Relaxed structures from a DFT study of the etch step (*O)Si(OH)3 + H3PO4(g) → *OH + Si(OH)3(OPO(OH)2)(g) (H3PO4 breaking the last Si-O back bond; once the site has reacted with 2 H2O) on α-cristobalite SiO2(101) with 4.9 single silanols per nm²

They can include metastable forms, forms that only their symmetry keeps from distorting, and reference structures, such as a clean host or a free molecule. Many lattices were held, and may come from another functional. Learned potentials proposed many of the starting structures, and made any amorphous part.

A slab (20 H, 66 O and 32 Si atoms), relaxed in r2SCAN+rVV10 with the first 40 atoms held:
118
Lattice="12.8567 0 0 -2.0524 12.6918 0 0 0 27.5" pbc="T T F"
H 7.08 2.814 6
H 3.353 5.987 6
H -0.375 9.16 6
H 8.755 12.333 6
H 1.73 0.184 6.474
H 10.859 3.357 6.474
H 7.132 6.53 6.474
H 3.405 9.703 6.474
O 5.86 1.102 7.332
O 2.133 4.275 7.332
O 11.262 7.448 7.332
O 7.535 10.621 7.332
Si 6.589 2.542 7.355
Si 2.862 5.715 7.355
Si -0.866 8.888 7.355
Si 8.264 12.061 7.355
Si 2.254 0.295 7.843
O 9.267 0.518 7.773
Si 11.383 3.467 7.843
O 5.539 3.691 7.773
Si 7.656 6.64 7.843
O 1.812 6.864 7.773
Si 3.929 9.813 7.843
O 10.941 10.037 7.773
O 0 2.816 7.898
O 9.129 5.989 7.898
O 5.402 9.162 7.898
O 1.675 12.335 7.898
Si 5.232 0.017 8.345
O 2.383 1.84 8.29
Si 1.505 3.19 8.345
O 11.512 5.013 8.29
Si 10.634 6.363 8.345
O 7.785 8.186 8.29
Si 6.907 9.536 8.345
O 4.058 11.358 8.29
O 7.806 2.577 8.414
O 4.078 5.75 8.414
O 0.351 8.923 8.414
O 9.481 12.096 8.414
Si 9.111 1.72 8.847
Si 1.649 8.062 8.846
Si 10.776 11.239 8.848
O 10.408 2.682 8.865
Si 5.379 4.893 8.854
O 6.681 5.848 8.865
O 2.95 9.022 8.869
O -0.77 12.186 8.867
O 1.539 3.921 9.773
O 10.676 7.013 9.82
O 6.927 10.162 9.832
O 5.2 0.572 9.883
O 8.961 1.137 10.343
O 1.44 7.444 10.324
O 10.53 10.669 10.336
O 5.219 4.296 10.351
O 0.335 2.136 11.204
Si 0.92 3.642 11.224
O 9.203 5.364 11.223
Si 4.521 0.459 11.349
Si 10.005 6.772 11.261
O 5.504 8.469 11.258
Si 6.268 9.898 11.284
O 1.68 11.739 11.492
O 3.489 1.695 11.579
O -0.211 4.74 11.576
O 9.002 7.981 11.604
O 5.182 11.039 11.671
Si 9.564 1.383 11.828
Si 1.952 7.614 11.847
Si 11.073 10.831 11.849
Si 5.724 4.498 11.879
H 5.56 11.92 11.867
O 11.062 0.808 11.952
O 3.426 6.998 12.044
O -0.343 10.105 11.962
O 7.196 3.878 12.137
O 9.626 2.953 12.212
O 2.067 9.185 12.224
O -1.541 12.381 12.246
Si 12.597 1.111 12.316
O 2.108 3.834 12.299
O 5.829 6.059 12.26
Si 8.742 4.296 12.352
O 11.162 6.763 12.394
Si 4.953 7.416 12.365
O 7.442 9.934 12.395
Si 1.158 10.505 12.385
O 5.621 0.584 12.533
Si 3.319 2.852 12.721
Si -0.391 5.868 12.732
O 8.612 0.518 12.802
O 0.905 6.836 12.81
Si 8.765 9.091 12.765
O 10.029 10.103 12.844
O 4.703 3.692 12.85
H 4.734 11.037 13.531
H 8.233 0.93 13.604
O -0.086 1.803 13.78
O 8.952 4.946 13.833
O 5.03 8.057 13.85
O 1.218 10.921 13.978
Si 5.862 0.264 14.115
H 0.832 1.852 14.104
O 2.825 2.258 14.144
H 9.863 4.926 14.166
O -0.744 5.149 14.15
H 5.899 8.244 14.224
O 8.456 8.369 14.186
H -0.359 4.279 14.314
H 8.789 7.475 14.321
O 4.405 11.479 14.333
H 1.587 10.227 14.536
H 3.429 1.626 14.601
H 6.665 2.31 14.576
O 6.911 1.385 14.688
H 1.835 12.336 14.778
O 4.478 0.405 14.976

A slab (23 H, 70 O, 1 P and 32 Si atoms), relaxed in r2SCAN+rVV10 with the first 40 atoms held:
126
Lattice="12.8567 0 0 -2.0524 12.6918 0 0 0 27.5" pbc="T T F"
H 7.08 2.814 6
H 3.353 5.987 6
H -0.375 9.16 6
H 8.755 12.333 6
H 1.73 0.184 6.474
H 10.859 3.357 6.474
H 7.132 6.53 6.474
H 3.405 9.703 6.474
O 5.86 1.102 7.332
O 2.133 4.275 7.332
O 11.262 7.448 7.332
O 7.535 10.621 7.332
Si 6.589 2.542 7.355
Si 2.862 5.715 7.355
Si -0.866 8.888 7.355
Si 8.264 12.061 7.355
Si 2.254 0.295 7.843
O 9.267 0.518 7.773
Si 11.383 3.467 7.843
O 5.539 3.691 7.773
Si 7.656 6.64 7.843
O 1.812 6.864 7.773
Si 3.929 9.813 7.843
O 10.941 10.037 7.773
O 0 2.816 7.898
O 9.129 5.989 7.898
O 5.402 9.162 7.898
O 1.675 12.335 7.898
Si 5.232 0.017 8.345
O 2.383 1.84 8.29
Si 1.505 3.19 8.345
O 11.512 5.013 8.29
Si 10.634 6.363 8.345
O 7.785 8.186 8.29
Si 6.907 9.536 8.345
O 4.058 11.358 8.29
O 7.806 2.577 8.414
O 4.078 5.75 8.414
O 0.351 8.923 8.414
O 9.481 12.096 8.414
Si 5.376 4.896 8.831
Si 1.65 8.062 8.844
Si 9.108 1.719 8.853
O 10.409 2.677 8.866
O 6.683 5.842 8.87
O 2.949 9.025 8.866
Si 10.775 11.238 8.85
O -0.772 12.188 8.868
O 1.53 3.875 9.803
O 10.699 6.995 9.826
O 6.969 10.182 9.819
O 5.207 0.578 9.883
O 5.155 4.284 10.312
O 1.477 7.421 10.314
O 10.543 10.662 10.339
O 8.921 1.161 10.356
O 5.582 8.463 11.213
Si 0.993 3.633 11.299
O 9.381 5.279 11.288
Si 10.108 6.724 11.299
Si 6.343 9.889 11.278
Si 4.606 0.441 11.379
O 0.43 2.123 11.37
O 1.724 11.751 11.533
O 9.053 7.889 11.65
O 3.609 1.696 11.691
O -0.119 4.735 11.687
O 5.257 11.015 11.69
O 11.08 0.766 11.808
Si 9.572 1.333 11.832
Si 5.805 4.508 11.763
Si 2.051 7.62 11.812
Si -1.738 10.793 11.844
O 7.249 3.814 11.888
O -0.282 10.094 11.91
O 3.525 6.986 11.981
H 5.645 11.876 11.958
O 2.177 9.201 12.134
O 5.96 6.057 12.163
Si 12.568 1.049 12.348
O 9.627 2.878 12.317
O 2.232 3.843 12.321
Si 8.749 4.231 12.34
Si 5.052 7.396 12.309
O -1.533 12.339 12.28
O 11.281 6.768 12.409
O 7.525 9.895 12.377
Si 1.212 10.47 12.373
O 5.751 0.525 12.519
O 8.688 0.417 12.826
Si 3.451 2.897 12.765
Si -0.257 5.912 12.808
O 1.036 6.88 12.822
Si 8.828 9.035 12.775
O 10.111 10.021 12.842
O 4.823 3.788 12.854
H 4.541 10.792 13.394
H 8.286 0.8 13.636
O 8.779 4.937 13.806
O 5.141 7.991 13.809
O 12.502 1.632 13.861
O 1.215 10.763 13.993
Si 5.862 0.066 14.088
H 6.012 8.143 14.197
O 8.487 8.35 14.209
O 4.104 11.17 14.179
H 0.473 1.848 14.302
O 3.126 2.397 14.281
H 5.642 4.287 14.334
O -0.381 5.309 14.302
H 8.046 4.731 14.409
H 8.906 7.503 14.396
H 1.915 10.264 14.438
H 11.736 4.721 14.481
H 3.603 1.557 14.567
H 1.765 12.23 14.684
O 6.976 1.024 14.753
O 4.427 0.292 14.866
O 6.21 4.485 15.113
H 6.737 1.552 15.569
H 3.636 3.377 15.613
O 4.058 3.952 16.302
P 5.608 3.829 16.428
O 6.144 2.486 16.719
O 5.985 4.897 17.517
H 6.313 4.478 18.321

A slab (23 H, 70 O, 1 P and 32 Si atoms), relaxed in r2SCAN+rVV10 with the first 40 atoms held:
126
Lattice="12.8567 0 0 -2.0524 12.6918 0 0 0 27.5" pbc="T T F"
H 7.08 2.814 6
H 3.353 5.987 6
H -0.375 9.16 6
H 8.755 12.333 6
H 1.73 0.184 6.474
H 10.859 3.357 6.474
H 7.132 6.53 6.474
H 3.405 9.703 6.474
O 5.86 1.102 7.332
O 2.133 4.275 7.332
O 11.262 7.448 7.332
O 7.535 10.621 7.332
Si 6.589 2.542 7.355
Si 2.862 5.715 7.355
Si -0.866 8.888 7.355
Si 8.264 12.061 7.355
Si 2.254 0.295 7.843
O 9.267 0.518 7.773
Si 11.383 3.467 7.843
O 5.539 3.691 7.773
Si 7.656 6.64 7.843
O 1.812 6.864 7.773
Si 3.929 9.813 7.843
O 10.941 10.037 7.773
O 0 2.816 7.898
O 9.129 5.989 7.898
O 5.402 9.162 7.898
O 1.675 12.335 7.898
Si 5.232 0.017 8.345
O 2.383 1.84 8.29
Si 1.505 3.19 8.345
O 11.512 5.013 8.29
Si 10.634 6.363 8.345
O 7.785 8.186 8.29
Si 6.907 9.536 8.345
O 4.058 11.358 8.29
O 7.806 2.577 8.414
O 4.078 5.75 8.414
O 0.351 8.923 8.414
O 9.481 12.096 8.414
Si 5.376 4.895 8.84
Si 10.774 11.237 8.844
Si 9.112 1.721 8.851
O 10.411 2.678 8.867
O 6.682 5.843 8.867
Si 1.652 8.065 8.852
O 2.949 9.03 8.864
O -0.77 12.185 8.869
O 1.527 3.86 9.811
O 10.685 6.992 9.828
O 6.971 10.16 9.826
O 5.19 0.587 9.878
O 5.165 4.285 10.32
O 1.492 7.472 10.341
O 10.51 10.65 10.32
O 8.949 1.16 10.359
O 9.231 5.324 11.23
O 0.276 2.122 11.28
Si 0.904 3.613 11.276
Si 10.038 6.731 11.279
O 5.576 8.495 11.301
Si 6.347 9.917 11.295
Si 4.563 0.475 11.357
O -0.188 4.747 11.625
O 9.025 7.939 11.615
O 5.27 11.07 11.641
O 3.567 1.708 11.662
O 1.802 11.77 11.653
Si 5.716 4.51 11.82
O -0.264 10.123 11.82
Si -1.732 10.798 11.804
Si 9.546 1.373 11.853
Si 2.009 7.656 11.867
H 5.66 11.924 11.93
O 11.017 0.751 12.016
O 7.161 3.78 11.984
O 3.489 7.032 12.055
O 5.91 6.061 12.189
O -1.548 12.35 12.22
O 9.601 2.935 12.259
Si 8.684 4.267 12.326
O 2.113 9.219 12.271
Si 12.561 1.058 12.365
H 6.323 1.515 12.37
O 2.081 3.754 12.373
O 11.19 6.728 12.412
Si 5.026 7.414 12.375
O 7.543 9.967 12.384
O 5.819 0.686 12.457
Si 1.178 10.513 12.463
O 8.489 0.537 12.75
Si 3.353 2.865 12.796
O 4.661 3.826 12.839
Si -0.324 5.891 12.782
O 0.958 6.874 12.807
Si 8.833 9.07 12.762
O 10.145 10.025 12.838
H 4.27 10.983 13.148
H 8.487 0.374 13.715
O 8.809 4.999 13.767
O 3.633 11.304 13.807
O -0.184 1.657 13.863
O 5.152 7.942 13.896
O 0.887 10.907 14.026
H 0.691 1.877 14.211
H 6.016 8.224 14.221
O 8.494 8.369 14.187
O 3.011 2.245 14.254
O -0.422 5.262 14.264
H 8.87 7.495 14.345
Si 5.883 0.144 14.391
H 8.163 4.717 14.442
O 5.975 1.925 14.472
H 11.686 4.694 14.468
H 0.167 10.43 14.45
H 3.49 1.413 14.555
H 5.848 4.773 14.901
H 1.843 12.065 14.959
O 4.381 0.211 15.098
O 5.287 12.643 15.145
O 6.609 4.249 15.187
P 6.2 2.797 15.74
H 7.54 0.679 15.775
H 4.042 2.872 15.797
O 4.793 3.044 16.398
O 7.244 2.291 16.633

A slab (23 H, 70 O, 1 P and 32 Si atoms), relaxed in r2SCAN+rVV10 with the first 40 atoms held:
126
Lattice="12.8567 0 0 -2.0524 12.6918 0 0 0 27.5" pbc="T T F"
H 7.08 2.814 6
H 3.353 5.987 6
H -0.375 9.16 6
H 8.755 12.333 6
H 1.73 0.184 6.474
H 10.859 3.357 6.474
H 7.132 6.53 6.474
H 3.405 9.703 6.474
O 5.86 1.102 7.332
O 2.133 4.275 7.332
O 11.262 7.448 7.332
O 7.535 10.621 7.332
Si 6.589 2.542 7.355
Si 2.862 5.715 7.355
Si -0.866 8.888 7.355
Si 8.264 12.061 7.355
Si 2.254 0.295 7.843
O 9.267 0.518 7.773
Si 11.383 3.467 7.843
O 5.539 3.691 7.773
Si 7.656 6.64 7.843
O 1.812 6.864 7.773
Si 3.929 9.813 7.843
O 10.941 10.037 7.773
O 0 2.816 7.898
O 9.129 5.989 7.898
O 5.402 9.162 7.898
O 1.675 12.335 7.898
Si 5.232 0.017 8.345
O 2.383 1.84 8.29
Si 1.505 3.19 8.345
O 11.512 5.013 8.29
Si 10.634 6.363 8.345
O 7.785 8.186 8.29
Si 6.907 9.536 8.345
O 4.058 11.358 8.29
O 7.806 2.577 8.414
O 4.078 5.75 8.414
O 0.351 8.923 8.414
O 9.481 12.096 8.414
Si 5.374 4.895 8.842
Si 10.774 11.237 8.845
Si 9.113 1.723 8.853
O 10.413 2.678 8.866
O 6.683 5.839 8.867
Si 1.651 8.064 8.853
O 2.949 9.028 8.864
O -0.77 12.184 8.869
O 1.543 3.857 9.81
O 10.689 6.976 9.834
O 6.971 10.16 9.826
O 5.194 0.58 9.883
O 5.14 4.289 10.318
O 1.473 7.468 10.338
O 10.504 10.662 10.325
O 8.955 1.182 10.369
O 0.28 2.088 11.239
O 9.237 5.298 11.235
O 5.577 8.448 11.249
Si 4.534 0.443 11.345
Si 0.908 3.581 11.261
Si 10.047 6.704 11.286
Si 6.336 9.875 11.285
O -0.199 4.7 11.609
O 9.032 7.911 11.618
O 5.248 11.016 11.644
O 1.755 11.741 11.596
O 3.534 1.67 11.653
Si 5.697 4.492 11.82
O -0.286 10.114 11.845
Si 11.106 10.789 11.817
Si 9.526 1.378 11.875
O 7.142 3.757 11.942
Si 1.987 7.637 11.867
H 5.635 11.871 11.93
O 3.471 7.022 12.034
O 11.005 0.781 12.064
O 5.881 6.039 12.205
O 9.558 2.928 12.334
Si 8.643 4.267 12.329
O 2.081 9.196 12.286
O -1.575 12.339 12.263
Si 12.563 1.064 12.362
H 6.267 1.489 12.425
O 2.069 3.715 12.378
O 11.196 6.69 12.422
Si 5.008 7.401 12.354
O 7.526 9.918 12.383
O 5.773 0.649 12.483
Si 1.168 10.504 12.476
O 8.469 0.501 12.738
Si 3.348 2.831 12.789
O 4.675 3.752 12.827
Si -0.325 5.835 12.776
O 0.942 6.837 12.799
Si 8.823 9.034 12.767
O 10.117 10.016 12.842
H 4.133 10.833 13.1
H 8.497 0.278 13.687
O 8.662 5.048 13.748
O 3.456 11.211 13.684
O -0.127 1.737 13.834
O 5.116 8.01 13.844
O 0.837 10.906 14.035
H 0.772 1.843 14.179
O -0.436 5.153 14.234
H 5.984 8.209 14.214
O 8.513 8.322 14.192
Si 5.85 0.008 14.333
O 3.028 2.222 14.257
H 12.168 4.225 14.278
H 8.782 7.398 14.277
H -0.005 10.576 14.364
O 6.138 1.775 14.536
H 8.132 4.633 14.455
H 3.507 1.393 14.567
H 1.785 12.052 14.953
O 4.375 0.172 15.075
O 5.231 12.311 15.059
H 4.217 2.996 15.601
O 7.336 3.657 15.704
H 7.433 0.178 15.85
P 6.287 2.448 15.927
O 4.949 3.209 16.211
H 8.002 3.586 16.401
O 6.797 1.57 16.991

A slab (23 H, 70 O, 1 P and 32 Si atoms), relaxed in r2SCAN+rVV10 with the first 40 atoms held:
126
Lattice="12.8567 0 0 -2.0524 12.6918 0 0 0 27.5" pbc="T T F"
H 7.08 2.814 6
H 3.353 5.987 6
H -0.375 9.16 6
H 8.755 12.333 6
H 1.73 0.184 6.474
H 10.859 3.357 6.474
H 7.132 6.53 6.474
H 3.405 9.703 6.474
O 5.86 1.102 7.332
O 2.133 4.275 7.332
O 11.262 7.448 7.332
O 7.535 10.621 7.332
Si 6.589 2.542 7.355
Si 2.862 5.715 7.355
Si -0.866 8.888 7.355
Si 8.264 12.061 7.355
Si 2.254 0.295 7.843
O 9.267 0.518 7.773
Si 11.383 3.467 7.843
O 5.539 3.691 7.773
Si 7.656 6.64 7.843
O 1.812 6.864 7.773
Si 3.929 9.813 7.843
O 10.941 10.037 7.773
O 0 2.816 7.898
O 9.129 5.989 7.898
O 5.402 9.162 7.898
O 1.675 12.335 7.898
Si 5.232 0.017 8.345
O 2.383 1.84 8.29
Si 1.505 3.19 8.345
O 11.512 5.013 8.29
Si 10.634 6.363 8.345
O 7.785 8.186 8.29
Si 6.907 9.536 8.345
O 4.058 11.358 8.29
O 7.806 2.577 8.414
O 4.078 5.75 8.414
O 0.351 8.923 8.414
O 9.481 12.096 8.414
Si 9.114 1.727 8.846
Si 5.373 4.893 8.846
Si 1.65 8.062 8.846
O 10.412 2.681 8.865
O 6.682 5.839 8.868
O 2.949 9.024 8.866
Si 10.776 11.237 8.85
O -0.77 12.186 8.868
O 1.527 3.853 9.811
O 10.697 7.001 9.823
O 6.919 10.156 9.835
O 5.241 0.603 9.858
O 5.145 4.29 10.331
O 1.453 7.444 10.321
O 10.536 10.671 10.342
O 8.972 1.193 10.367
O 9.198 5.37 11.21
Si 4.578 0.48 11.326
O 0.183 2.136 11.254
Si 0.889 3.598 11.264
Si 10.035 6.76 11.269
O 5.547 8.434 11.273
Si 6.274 9.879 11.297
O 3.501 1.681 11.534
O 1.754 11.758 11.488
O -0.182 4.752 11.61
O 9.03 7.98 11.581
O 5.166 10.994 11.689
Si 5.694 4.48 11.835
Si 1.964 7.64 11.843
Si 9.499 1.444 11.876
Si 11.069 10.834 11.86
H 5.542 11.872 11.872
O 7.16 3.815 11.987
O 3.434 7.011 12.044
O -0.322 10.159 11.975
O 10.943 0.804 12.173
O 2.083 9.215 12.194
O 9.579 2.999 12.298
Si 8.662 4.337 12.329
O 5.824 6.024 12.255
O -1.619 12.39 12.269
H 6.571 0.916 12.424
Si 12.516 1.11 12.399
O 2.066 3.697 12.368
O 11.177 6.735 12.411
Si 4.967 7.395 12.378
O 7.473 9.941 12.387
Si 1.194 10.541 12.37
O 5.647 0.635 12.526
O 8.344 0.646 12.714
Si 3.333 2.764 12.734
Si -0.351 5.878 12.775
O 0.908 6.899 12.81
Si 8.779 9.066 12.758
O 4.678 3.697 12.851
O 10.051 10.073 12.858
H 8.407 0.365 13.639
O 8.763 5.137 13.733
O -0.103 1.787 13.86
O 5.054 8.01 13.869
O 1.262 11.006 13.95
H 4.59 11.613 13.935
H 0.814 1.809 14.181
O 2.972 2.109 14.162
O -0.508 5.19 14.228
H 8.729 7.374 14.208
O 8.472 8.305 14.157
H -0.49 4.228 14.277
H 5.924 8.166 14.255
H 5.314 3.95 14.516
H 3.577 1.472 14.61
H 8.584 4.665 14.565
H 0.95 10.35 14.583
O 4.952 11.966 14.758
H 2.086 12.171 14.818
O 6.545 1.871 15.173
O 4.513 0.24 15.315
O 5.838 4.247 15.292
Si 6.107 0.316 15.62
O 8.098 3.67 15.989
P 6.586 3.141 16.096
H 8.575 3.538 16.817
O 6.496 0.111 17.166
O 6.192 2.897 17.485
H 6.344 0.903 17.709

A slab (23 H, 70 O, 1 P and 32 Si atoms), relaxed in r2SCAN+rVV10 with the first 40 atoms held:
126
Lattice="12.8567 0 0 -2.0524 12.6918 0 0 0 27.5" pbc="T T F"
H 7.08 2.814 6
H 3.353 5.987 6
H -0.375 9.16 6
H 8.755 12.333 6
H 1.73 0.184 6.474
H 10.859 3.357 6.474
H 7.132 6.53 6.474
H 3.405 9.703 6.474
O 5.86 1.102 7.332
O 2.133 4.275 7.332
O 11.262 7.448 7.332
O 7.535 10.621 7.332
Si 6.589 2.542 7.355
Si 2.862 5.715 7.355
Si -0.866 8.888 7.355
Si 8.264 12.061 7.355
Si 2.254 0.295 7.843
O 9.267 0.518 7.773
Si 11.383 3.467 7.843
O 5.539 3.691 7.773
Si 7.656 6.64 7.843
O 1.812 6.864 7.773
Si 3.929 9.813 7.843
O 10.941 10.037 7.773
O 0 2.816 7.898
O 9.129 5.989 7.898
O 5.402 9.162 7.898
O 1.675 12.335 7.898
Si 5.232 0.017 8.345
O 2.383 1.84 8.29
Si 1.505 3.19 8.345
O 11.512 5.013 8.29
Si 10.634 6.363 8.345
O 7.785 8.186 8.29
Si 6.907 9.536 8.345
O 4.058 11.358 8.29
O 7.806 2.577 8.414
O 4.078 5.75 8.414
O 0.351 8.923 8.414
O 9.481 12.096 8.414
Si 9.109 1.72 8.848
Si 5.375 4.893 8.843
Si 1.654 8.061 8.846
Si 10.778 11.238 8.849
O 10.408 2.68 8.866
O 6.68 5.845 8.87
O 2.951 9.026 8.865
O -0.771 12.19 8.865
O 1.487 3.92 9.774
O 10.678 7.004 9.825
O 6.941 10.155 9.838
O 5.226 0.589 9.876
O 8.934 1.139 10.34
O 5.155 4.295 10.331
O 1.507 7.426 10.323
O 10.565 10.656 10.337
Si 0.892 3.694 11.248
Si 4.525 0.489 11.331
O 0.306 2.191 11.3
O 9.256 5.341 11.255
Si 10.035 6.761 11.282
O 5.521 8.481 11.292
Si 6.3 9.907 11.295
O 3.483 1.729 11.511
O 1.69 11.769 11.458
O -0.202 4.817 11.621
O 9.011 7.965 11.611
O 5.228 11.058 11.692
Si 9.543 1.363 11.826
Si 5.728 4.462 11.828
Si 2.002 7.658 11.845
O 11.038 0.776 11.902
Si 11.097 10.846 11.853
H 5.637 11.923 11.932
O 7.19 3.812 11.971
O -0.312 10.143 12.015
O 3.466 7.028 12.133
O 2.142 9.244 12.13
O 9.599 2.922 12.247
O -1.544 12.404 12.223
Si 12.549 1.108 12.344
O 2.134 3.89 12.26
Si 8.708 4.269 12.336
O 5.845 6.015 12.257
O 11.181 6.796 12.419
Si 5.013 7.395 12.373
O 7.453 9.903 12.427
Si 1.204 10.534 12.379
O 5.584 0.654 12.548
Si 3.292 2.854 12.667
O 8.6 0.475 12.794
O 4.688 3.706 12.842
Si -0.341 5.951 12.789
O 0.939 6.94 12.816
Si 8.803 9.076 12.775
O 10.046 10.109 12.834
H 4.568 11.058 13.379
H 8.199 0.878 13.598
O -0.252 1.702 13.848
O 8.832 4.964 13.792
O 5.278 7.968 13.894
H 5.966 8.645 13.977
O 1.331 10.892 13.976
Si 5.826 0.278 14.122
O 2.819 2.278 14.095
H 0.622 1.932 14.196
O 8.51 8.378 14.208
O 4.198 11.405 14.215
O -0.442 5.306 14.263
H 4.485 4.411 14.433
H 8.83 7.483 14.368
H 2.143 10.518 14.351
H 8.219 4.594 14.47
H 11.654 4.748 14.454
H 3.427 1.668 14.576
O 6.977 1.246 14.719
H 1.784 12.428 14.841
O 4.465 0.467 15.016
H 6.838 2.191 14.963
H 5.983 6.912 15.084
O 6.88 3.902 15.301
O 4.51 4.856 15.311
O 6.439 6.38 15.785
P 5.959 4.898 15.901
O 5.832 4.629 17.441
H 5.327 5.297 17.92

A slab (23 H, 70 O, 1 P and 32 Si atoms), relaxed in r2SCAN+rVV10 with the first 40 atoms held:
126
Lattice="12.8567 0 0 -2.0524 12.6918 0 0 0 27.5" pbc="T T F"
H 7.08 2.814 6
H 3.353 5.987 6
H -0.375 9.16 6
H 8.755 12.333 6
H 1.73 0.184 6.474
H 10.859 3.357 6.474
H 7.132 6.53 6.474
H 3.405 9.703 6.474
O 5.86 1.102 7.332
O 2.133 4.275 7.332
O 11.262 7.448 7.332
O 7.535 10.621 7.332
Si 6.589 2.542 7.355
Si 2.862 5.715 7.355
Si -0.866 8.888 7.355
Si 8.264 12.061 7.355
Si 2.254 0.295 7.843
O 9.267 0.518 7.773
Si 11.383 3.467 7.843
O 5.539 3.691 7.773
Si 7.656 6.64 7.843
O 1.812 6.864 7.773
Si 3.929 9.813 7.843
O 10.941 10.037 7.773
O 0 2.816 7.898
O 9.129 5.989 7.898
O 5.402 9.162 7.898
O 1.675 12.335 7.898
Si 5.232 0.017 8.345
O 2.383 1.84 8.29
Si 1.505 3.19 8.345
O 11.512 5.013 8.29
Si 10.634 6.363 8.345
O 7.785 8.186 8.29
Si 6.907 9.536 8.345
O 4.058 11.358 8.29
O 7.806 2.577 8.414
O 4.078 5.75 8.414
O 0.351 8.923 8.414
O 9.481 12.096 8.414
Si 9.109 1.723 8.847
Si 5.373 4.893 8.843
Si 1.652 8.062 8.846
O 10.41 2.679 8.866
O 6.683 5.839 8.87
O 2.95 9.026 8.866
Si 10.777 11.238 8.852
O -0.771 12.189 8.866
O 1.513 3.922 9.774
O 10.68 6.963 9.842
O 6.946 10.165 9.83
O 5.241 0.573 9.884
O 8.928 1.158 10.343
O 5.132 4.3 10.33
O 1.478 7.44 10.323
O 10.563 10.665 10.345
Si 0.924 3.659 11.241
O 5.555 8.42 11.211
Si 4.556 0.458 11.344
O 0.374 2.14 11.258
O 9.29 5.286 11.321
Si 10.06 6.71 11.308
Si 6.301 9.857 11.278
O 3.545 1.719 11.539
O 1.697 11.753 11.465
O -0.194 4.753 11.63
O 9.034 7.913 11.628
O 5.208 10.983 11.692
Si 9.543 1.332 11.829
Si 5.729 4.476 11.817
Si 2.002 7.644 11.84
O 11.064 0.81 11.864
O 7.174 3.783 11.923
Si 11.091 10.826 11.866
H 5.632 11.84 11.937
O -0.313 10.135 12.017
O 3.471 7.013 12.06
O 5.87 6.02 12.249
O 2.13 9.225 12.169
Si 12.572 1.106 12.322
O 9.544 2.864 12.35
O 2.148 3.855 12.276
Si 5.012 7.393 12.345
O -1.557 12.38 12.273
Si 8.67 4.227 12.374
O 11.214 6.748 12.438
O 7.47 9.872 12.392
Si 1.2 10.524 12.393
O 5.617 0.587 12.572
Si 3.332 2.852 12.68
O 8.657 0.347 12.752
Si -0.309 5.893 12.795
O 0.958 6.897 12.812
Si 8.799 9.04 12.768
O 10.05 10.066 12.841
O 4.703 3.733 12.86
H 4.521 10.841 13.394
H 8.294 0.669 13.61
O -0.228 1.768 13.805
O 8.684 4.929 13.835
O 5.155 8.046 13.821
O 1.32 10.916 13.987
Si 5.904 0.131 14.109
O 2.865 2.244 14.105
H 6.048 8.239 14.136
H 0.656 1.91 14.174
O 8.483 8.326 14.196
O 4.13 11.235 14.2
H 12 4.387 14.349
O -0.391 5.225 14.261
H 8.858 7.447 14.333
H 2.108 10.493 14.364
H 3.471 1.612 14.538
H 4.63 4.532 14.466
H 8.116 4.489 14.501
O 7.121 0.986 14.739
H 7.043 1.956 14.96
H 1.861 12.43 14.967
O 4.589 0.439 15.077
O 6.865 3.494 15.36
O 4.673 4.768 15.419
P 5.693 3.873 16.198
H 4.912 1.833 16.318
O 4.977 2.65 16.851
H 6.033 5.668 17.317
O 6.012 4.717 17.479
